Relaxed crystal structures

SrAl2P2 (P63/mmc), relaxed in r2SCAN:
{"group": "P6_3/mmc", "cell": {"a": 3.903, "c": 17.287}, "sites": [["Sr", "2a", 0, 0, 0], ["Al", "4f", "2/3", "1/3", 0.1752], ["P", "4f", "1/3", "2/3", 0.1193]]}

MgAl2P2 (P63/mmc), relaxed in r2SCAN:
{"group": "P6_3/mmc", "cell": {"a": 3.727, "c": 16.203}, "sites": [["Mg", "2a", 0, 0, 0], ["Al", "4f", "2/3", "1/3", 0.17], ["P", "4f", "1/3", "2/3", 0.104]]}

CaAl2P2 (R-3m), relaxed in r2SCAN:
{"group": "R-3m", "cell": {"a": 3.842, "c": 25.077}, "sites": [["Ca", "3a", 0, 0, 0], ["Al", "6c", 0, 0, 0.4487], ["P", "6c", 0, 0, 0.2578]]}

MgB2N2 (P63/mmc), relaxed in r2SCAN:
{"group": "P6_3/mmc", "cell": {"a": 2.65, "c": 11.833}, "sites": [["Mg", "2a", 0, 0, 0], ["B", "4f", "2/3", "1/3", 0.1767], ["N", "4f", "1/3", "2/3", 0.1245]]}
